Relaxed crystal structures

Sr3MnAsF5 (R3m), relaxed in r2SCAN:
{"group": "R3m", "cell": {"a": 4.172, "c": 36.25}, "sites": [["Sr", "3a", 0, 0, 0], ["Sr", "3a", 0, 0, 0.425], ["Sr", "3a", 0, 0, 0.849], ["Mn", "3a", 0, 0, 0.2584], ["As", "3a", 0, 0, 0.6088], ["F", "3a", 0, 0, 0.3563], ["F", "3a", 0, 0, 0.0688], ["F", "3a", 0, 0, 0.7805], ["F", "3a", 0, 0, 0.4927], ["F", "3a", 0, 0, 0.1999]]}

Sr2MnSiF2 (P63/mmc), relaxed in r2SCAN:
{"group": "P6_3/mmc", "cell": {"a": 4.306, "c": 15.634}, "sites": [["Sr", "4f", "1/3", "2/3", 0.1053], ["F", "4f", "1/3", "2/3", 0.9468], ["Mn", "2d", "1/3", "2/3", 0.75], ["Si", "2b", 0, 0, 0.25]]}

Sr2Mn5As4F2 (P-4m2), relaxed in r2SCAN:
{"group": "P-4m2", "cell": {"a": 4.133, "c": 15.132}, "sites": [["Mn", "1a", 0, 0, 0], ["Mn", "2e", 0, 0, 0.1993], ["Mn", "2f", 0.5, 0.5, 0.1993], ["As", "2g", 0, 0.5, 0.1018], ["As", "2g", 0, 0.5, 0.7015], ["Sr", "2g", 0, 0.5, 0.409], ["F", "1d", 0, 0, 0.5], ["F", "1c", 0.5, 0.5, 0.5]]}

Sr3Mn2As2F4 (R-3m), relaxed in r2SCAN:
{"group": "R-3m", "cell": {"a": 4.191, "c": 42.136}, "sites": [["Sr", "3a", 0, 0, 0], ["Sr", "6c", 0, 0, 0.412], ["Mn", "6c", 0, 0, 0.1472], ["As", "6c", 0, 0, 0.2069], ["F", "6c", 0, 0, 0.0587], ["F", "6c", 0, 0, 0.3526]]}

SrMn2AsF3 (I-4m2), relaxed in r2SCAN:
{"group": "I-4m2", "cell": {"a": 4.076, "c": 27.863}, "sites": [["Mn", "2a", 0, 0, 0], ["Mn", "2b", 0, 0, 0.5], ["Mn", "4e", 0, 0, 0.1092], ["As", "4f", 0, 0.5, 0.0533], ["Sr", "4e", 0, 0, 0.299], ["F", "4f", 0, 0.5, 0.8708], ["F", "4e", 0, 0, 0.182], ["F", "2c", 0, 0.5, 0.25], ["F", "2d", 0, 0.5, 0.75]]}

Sr2Mn5Sb4F2 (P-4m2), relaxed in r2SCAN:
{"group": "P-4m2", "cell": {"a": 4.366, "c": 15.976}, "sites": [["Mn", "1a", 0, 0, 0], ["Mn", "2e", 0, 0, 0.2065], ["Mn", "2f", 0.5, 0.5, 0.2072], ["Sb", "2g", 0, 0.5, 0.1034], ["Sb", "2g", 0, 0.5, 0.6888], ["Sr", "2g", 0, 0.5, 0.4209], ["F", "1d", 0, 0, 0.5], ["F", "1c", 0.5, 0.5, 0.5]]}
